Relaxed structures from a DFT study of these cases:
- HfCl4 adsorbed on a full inhibitor layer of butanoic acid (bound by nPrCOOH + NH2* → C4H7O2* + NH3; 4.3 per nm²) on amorphous Si3N4 with 4.3 NH2 and 4.3 NH per nm²
- the reaction N-H* + HfCl4 → N-HfCl3* + HCl at a full inhibitor layer of butanoic acid (bound by nPrCOOH + NH2* → C4H7O2* + NH3; 4.3 per nm²) on amorphous Si3N4 with 4.3 NH2 and 4.3 NH per nm²
- the reaction [C4H7O2]* + HfCl4 → Cl* + [C4H7O2]HfCl3 at a full inhibitor layer of butanoic acid (bound by nPrCOOH + NH2* → C4H7O2* + NH3; 4.3 per nm²) on amorphous Si3N4 with 4.3 NH2 and 4.3 NH per nm²
- HfCl4 adsorbed on a full inhibitor layer of butanoic acid (bound by nPrCOOH + NH2* → C4H7O2* + NH3; 4.3 per nm²), less one molecule per cell, on amorphous Si3N4 with 4.3 NH2 and 4.3 NH per nm²
- the reaction N-H* + HfCl4 → N-HfCl3* + HCl at a full inhibitor layer of butanoic acid (bound by nPrCOOH + NH2* → C4H7O2* + NH3; 4.3 per nm²), less one molecule per cell, on amorphous Si3N4 with 4.3 NH2 and 4.3 NH per nm²
- the reaction [C4H7O2]* + HfCl4 → Cl* + [C4H7O2]HfCl3 at a full inhibitor layer of butanoic acid (bound by nPrCOOH + NH2* → C4H7O2* + NH3; 4.3 per nm²), less one molecule per cell, on amorphous Si3N4 with 4.3 NH2 and 4.3 NH per nm²

They can include metastable forms and reference structures, such as a clean host or a free molecule. Learned potentials proposed many of the starting structures, and made any amorphous part.

A slab (C16H48N42O8Si31), relaxed in r2SCAN+rVV10 with the first 39 atoms held:
145
Lattice="10.7284 0 0 0.5929 10.8538 0 0 0 27.5" pbc="T T F"
H 2.188 4.547 6
H 5.754 2.33 6.18
H 10.494 4.261 6.169
H 3.997 7.335 6.398
H 6.981 8.052 6.417
H 3.483 2.948 6.589
H 6.258 10.457 6.727
H 5.228 4.859 6.786
Si 1.007 4.577 6.898
H 1.956 8.568 7.009
H 10.335 1.802 7.178
N 3.734 6.919 7.282
Si 5.192 1.868 7.478
N 3.711 2.662 7.536
N 8.811 6.255 7.483
H 2.967 10.382 7.474
N 5.474 0.144 7.553
H 8.732 0.884 7.605
H 11.187 8.916 7.608
N 0.959 6.191 7.706
Si 7.428 7.49 7.714
N 8.138 0.096 7.828
Si 4.791 5.75 7.882
Si 2.231 7.385 7.867
N 10.335 8.554 8.019
N 1.193 3.546 8.275
Si 10.277 6.88 8.401
N 3.258 10.443 8.433
Si 10.619 2.415 8.501
N 6.178 6.616 8.522
Si 6.697 0.455 8.707
N 6.376 2.136 8.839
Si 2.889 3.427 8.774
Si 9.291 9.658 8.783
Si 8.696 4.95 8.914
N 7.897 8.588 8.904
N 9.094 3.269 8.985
N 3.942 4.813 9.137
N 2.371 7.853 9.543
Si 2.264 0.798 9.613
N 0.544 1.143 9.564
Si 3.479 9.263 9.637
Si 7.494 3.032 9.831
N 9.8 5.961 9.787
N 7.271 4.74 9.885
N 3.09 2.263 9.992
N 4.977 8.646 10.029
Si 6.637 8.918 10.038
Si 6.418 6.197 10.215
N 7.107 10.53 10.344
N 9.649 10.528 10.308
Si 3.927 5.09 10.828
N 3.412 10.565 10.81
Si 10.528 0.264 10.898
Si 1.956 7.072 11.107
N 7.034 7.586 11.09
N 5.003 6.29 11.232
N 2.295 5.34 11.272
N 7.766 2.457 11.452
Si 10.024 5.75 11.452
Si 8.435 10.328 11.505
Si 3.667 2.452 11.612
N 4.656 3.796 11.636
Si 4.693 7.939 11.635
N 0.96 9.677 11.613
N 10.514 4.107 11.806
N 11.101 7.055 11.753
N 3.026 7.995 12.147
N 4.743 1.254 12.191
N 10.483 1.36 12.27
Si 9.415 2.771 12.295
Si 1.436 4.225 12.303
N 8.957 8.854 12.346
Si 4.367 10.704 12.26
Si 10.633 8.571 12.439
Si 6.444 1.724 12.482
N 2.214 2.696 12.543
N 8.702 6.004 12.502
Si 7.937 7.496 12.505
H 4.905 4.107 12.573
N 5.263 9.276 12.611
N 7.402 0.384 12.888
Si 2.129 9.361 12.852
Si 1.283 1.389 13.192
H 8.572 5.313 13.238
N 2.932 10.834 13.319
H 5.498 9.121 13.582
H 7.854 10.706 13.734
O 6.252 2.773 13.786
N 9.015 3.285 13.889
O 1.306 4.886 13.867
O 7.029 7.613 13.919
N 0.85 8.817 13.878
O 3.502 5.281 14.144
H 9.84 3.579 14.399
H 8.481 2.656 14.471
C 2.367 5.318 14.564
O 0.746 1.761 14.734
H 0.889 8.177 14.656
C 5.914 2.316 15.01
C 7.63 7.897 15.102
O 5.827 1.134 15.263
O 8.794 7.661 15.315
H 6.296 9.463 15.561
O 2.716 2.309 15.685
H 4.768 3.927 15.651
C 1.526 2.131 15.768
H 6.488 4.177 15.818
C 1.982 5.824 15.927
H 1 6.305 15.866
H 3.172 7.61 15.933
C 5.693 3.439 15.977
C 6.682 8.563 16.057
H 5.814 7.905 16.183
H 1.833 4.932 16.549
H 3.987 6.198 16.569
C 3.028 6.725 16.562
H 10.775 3.183 16.833
C 0.71 2.327 17.019
H 10.769 1.469 17.125
H 8.195 9.549 17.197
H 7.313 1.644 17.386
C 5.612 2.987 17.426
C 7.301 8.949 17.389
H 4.857 2.202 17.501
H 5.986 10.633 17.718
H 7.705 3.287 17.915
H 7.642 8.051 17.911
C 6.951 2.497 17.965
H 5.256 3.826 18.032
C 2.633 7.135 17.973
H 1.686 7.68 17.975
H 2.26 3.355 18.091
C 6.315 9.734 18.244
C 1.543 2.549 18.27
H 3.388 7.778 18.428
H 2.146 1.656 18.459
H 5.428 9.136 18.469
H 2.511 6.258 18.614
H 6.871 2.179 19.006
H 6.762 10.037 19.192
H 10.832 3.789 19.314
C 0.674 2.871 19.477
H 10.685 2.071 19.673
H 1.276 3.007 20.377

A slab (C16Cl4H48HfN42O8Si31), relaxed in r2SCAN+rVV10 with the first 39 atoms held:
150
Lattice="10.7284 0 0 0.5929 10.8538 0 0 0 27.5" pbc="T T F"
H 2.188 4.547 6
H 5.754 2.33 6.18
H 10.494 4.261 6.169
H 3.997 7.335 6.398
H 6.981 8.052 6.417
H 3.483 2.948 6.589
H 6.258 10.457 6.727
H 5.228 4.859 6.786
Si 1.007 4.577 6.898
H 1.956 8.568 7.009
H 10.335 1.802 7.178
N 3.734 6.919 7.282
Si 5.192 1.868 7.478
N 3.711 2.662 7.536
N 8.811 6.255 7.483
H 2.967 10.382 7.474
N 5.474 0.144 7.553
H 8.732 0.884 7.605
H 11.187 8.916 7.608
N 0.959 6.191 7.706
Si 7.428 7.49 7.714
N 8.138 0.096 7.828
Si 4.791 5.75 7.882
Si 2.231 7.385 7.867
N 10.335 8.554 8.019
N 1.193 3.546 8.275
Si 10.277 6.88 8.401
N 3.258 10.443 8.433
Si 10.619 2.415 8.501
N 6.178 6.616 8.522
Si 6.697 0.455 8.707
N 6.376 2.136 8.839
Si 2.889 3.427 8.774
Si 9.291 9.658 8.783
Si 8.696 4.95 8.914
N 7.897 8.588 8.904
N 9.094 3.269 8.985
N 3.942 4.813 9.137
N 2.371 7.853 9.543
Si 2.265 0.798 9.613
N 0.548 1.147 9.563
Si 3.475 9.266 9.639
Si 7.486 3.034 9.841
N 9.806 5.96 9.79
N 7.27 4.744 9.886
N 3.09 2.265 9.984
N 4.974 8.646 10.034
Si 6.633 8.918 10.036
Si 6.415 6.198 10.215
N 7.115 10.527 10.33
N 9.663 10.529 10.294
Si 3.932 5.09 10.832
N 3.408 10.564 10.81
Si 10.536 0.267 10.898
Si 1.964 7.074 11.11
N 7.037 7.585 11.092
N 5.001 6.298 11.238
N 2.301 5.342 11.28
N 7.739 2.475 11.474
Si 10.041 5.745 11.454
Si 8.446 10.318 11.476
Si 3.676 2.447 11.596
Si 4.681 7.949 11.643
N 0.971 9.679 11.621
N 4.659 3.799 11.651
N 10.529 4.108 11.825
N 0.387 7.052 11.77
N 4.746 1.242 12.131
N 3.016 8 12.157
N 10.475 1.366 12.264
Si 9.401 2.774 12.307
Si 1.451 4.219 12.314
N 8.978 8.845 12.303
Si 4.368 10.699 12.263
Si 10.649 8.572 12.431
Si 6.434 1.676 12.49
N 2.23 2.69 12.537
N 8.71 5.996 12.496
Si 7.969 7.494 12.478
H 4.876 4.106 12.597
N 5.283 9.274 12.612
N 7.41 0.345 12.85
Si 2.125 9.362 12.891
Si 1.28 1.4 13.191
H 8.588 5.281 13.216
N 2.922 10.843 13.321
H 5.414 9.14 13.609
H 7.922 10.686 13.714
O 6.22 2.522 13.944
N 8.943 3.327 13.867
O 1.369 4.814 13.914
N 0.833 8.789 13.937
O 7.17 7.583 14.01
O 3.54 5.321 14.149
H 8.173 2.877 14.341
H 9.727 3.416 14.499
C 2.422 5.181 14.636
O 0.67 1.809 14.684
H 4.013 6.885 14.775
O 5.407 0.639 14.9
C 5.759 1.789 15.006
O 9.132 7.906 14.977
C 7.899 7.802 15.081
Cl 3.982 8.079 15.347
C 1.339 2.229 15.783
O 2.533 2.393 15.797
Hf 10.811 9.087 15.787
H 6.117 6.045 15.972
Cl 9.213 10.833 15.96
H 5.275 3.493 16.142
C 2.107 5.504 16.059
H 1.885 6.577 16.057
C 5.821 2.555 16.286
H 6.342 8.551 16.264
H 6.873 2.842 16.418
H 1.178 5.022 16.356
H 8.49 5.324 16.408
C 7.188 7.873 16.379
H 10.589 3.45 16.631
H 4.17 5.606 16.607
C 6.684 6.479 16.799
Cl 1.893 10.202 16.801
H 10.335 1.749 16.892
C 0.38 2.519 16.905
C 3.241 5.241 17.04
H 7.875 8.267 17.126
H 3.356 4.162 17.152
C 7.801 5.54 17.23
H 4.258 1.546 17.332
H 5.84 0.818 17.532
C 5.314 1.775 17.486
H 7.387 4.596 17.582
H 5.979 6.628 17.62
Cl 10.659 7.538 17.594
H 8.387 5.974 18.04
H 1.866 3.322 18.235
C 1.005 2.655 18.282
H 2.957 6.998 18.275
C 3.011 5.912 18.385
H 1.386 1.679 18.591
H 5.024 3.52 18.749
C 5.514 2.544 18.785
H 2.074 5.587 18.843
H 6.575 2.714 18.987
H 10.37 4.174 19.011
H 3.819 5.679 19.081
C 10.723 3.178 19.293
H 9.851 2.522 19.355
H 5.101 1.998 19.634
H 0.429 3.25 20.291

A slab (C16Cl3H47HfN42O8Si31), relaxed in r2SCAN+rVV10 with the first 39 atoms held:
148
Lattice="10.7284 0 0 0.5929 10.8538 0 0 0 27.5" pbc="T T F"
H 2.188 4.547 6
H 5.754 2.33 6.18
H 10.494 4.261 6.169
H 3.997 7.335 6.398
H 6.981 8.052 6.417
H 3.483 2.948 6.589
H 6.258 10.457 6.727
H 5.228 4.859 6.786
Si 1.007 4.577 6.898
H 1.956 8.568 7.009
H 10.335 1.802 7.178
N 3.734 6.919 7.282
Si 5.192 1.868 7.478
N 3.711 2.662 7.536
N 8.811 6.255 7.483
H 2.967 10.382 7.474
N 5.474 0.144 7.553
H 8.732 0.884 7.605
H 11.187 8.916 7.608
N 0.959 6.191 7.706
Si 7.428 7.49 7.714
N 8.138 0.096 7.828
Si 4.791 5.75 7.882
Si 2.231 7.385 7.867
N 10.335 8.554 8.019
N 1.193 3.546 8.275
Si 10.277 6.88 8.401
N 3.258 10.443 8.433
Si 10.619 2.415 8.501
N 6.178 6.616 8.522
Si 6.697 0.455 8.707
N 6.376 2.136 8.839
Si 2.889 3.427 8.774
Si 9.291 9.658 8.783
Si 8.696 4.95 8.914
N 7.897 8.588 8.904
N 9.094 3.269 8.985
N 3.942 4.813 9.137
N 2.371 7.853 9.543
Si 2.266 0.799 9.614
N 0.549 1.152 9.569
Si 3.474 9.266 9.64
Si 7.487 3.034 9.843
N 9.802 5.959 9.79
N 7.27 4.743 9.887
N 3.099 2.259 9.98
N 4.97 8.647 10.049
Si 6.631 8.915 10.035
Si 6.41 6.195 10.214
N 7.109 10.526 10.332
N 9.658 10.545 10.292
Si 3.936 5.08 10.831
N 3.405 10.563 10.813
Si 10.532 0.276 10.902
Si 1.964 7.062 11.103
N 7.034 7.579 11.085
N 4.998 6.293 11.238
N 2.303 5.334 11.261
N 7.745 2.476 11.477
Si 10.038 5.741 11.456
Si 8.443 10.324 11.473
Si 3.678 2.444 11.596
N 4.674 3.787 11.638
N 0.963 9.678 11.601
N 0.384 7.05 11.748
Si 4.671 7.939 11.653
N 10.529 4.106 11.828
N 4.742 1.236 12.153
N 3.005 7.989 12.168
N 10.478 1.363 12.285
Si 9.406 2.776 12.318
Si 1.457 4.223 12.311
N 8.973 8.844 12.282
Si 4.357 10.697 12.271
Si 10.641 8.566 12.405
Si 6.434 1.684 12.495
N 2.226 2.687 12.522
N 8.718 6.006 12.515
Si 7.964 7.495 12.467
H 4.855 4.101 12.592
N 5.251 9.263 12.638
N 7.408 0.347 12.851
Si 2.105 9.361 12.871
Si 1.288 1.405 13.2
H 8.592 5.293 13.236
N 2.91 10.83 13.322
H 5.421 9.138 13.628
H 7.952 10.71 13.731
O 6.239 2.559 13.929
N 8.967 3.32 13.885
O 1.408 4.905 13.863
N 0.811 8.776 13.914
O 7.119 7.654 13.96
O 3.641 5.107 14.075
H 8.206 2.865 14.366
H 9.759 3.41 14.51
C 2.526 5.258 14.526
O 0.764 1.842 14.723
O 5.515 0.69 14.962
C 5.814 1.861 15.021
C 7.767 8.086 15.016
O 9.005 8.117 15.002
O 2.775 2.231 15.659
H 2.388 6.954 15.738
C 1.575 2.179 15.76
H 5.36 7.102 15.795
Hf 10.829 9.054 15.782
C 2.246 5.871 15.863
H 6.368 9.405 15.85
Cl 8.903 0.144 16.003
H 5.105 3.505 16.096
H 1.203 5.717 16.131
C 6.936 8.522 16.168
C 5.815 2.687 16.263
H 6.8 3.163 16.346
H 7.397 5.756 16.398
H 4.213 5.545 16.607
C 5.996 7.404 16.632
Cl 2.143 9.834 16.685
H 0.508 3.589 16.882
C 3.193 5.366 16.943
H 10.575 1.97 16.968
C 0.784 2.529 16.989
H 3.09 4.281 17.019
H 7.606 8.83 16.971
C 6.778 6.215 17.176
H 4.481 1.452 17.378
H 5.338 7.816 17.399
C 5.474 1.888 17.51
Cl 10.437 7.475 17.537
H 6.175 1.054 17.6
H 6.113 5.444 17.564
H 7.445 6.525 17.982
H 2.996 7.113 18.215
C 1.518 2.315 18.305
H 2.467 2.855 18.296
C 2.949 6.024 18.292
H 1.768 1.255 18.399
H 4.819 3.584 18.694
H 1.961 5.774 18.681
C 5.519 2.748 18.764
H 6.517 3.166 18.925
H 3.69 5.702 19.027
H 0.414 3.823 19.408
H 10.462 2.2 19.532
C 0.669 2.763 19.486
H 5.255 2.169 19.651
H 1.194 2.614 20.431
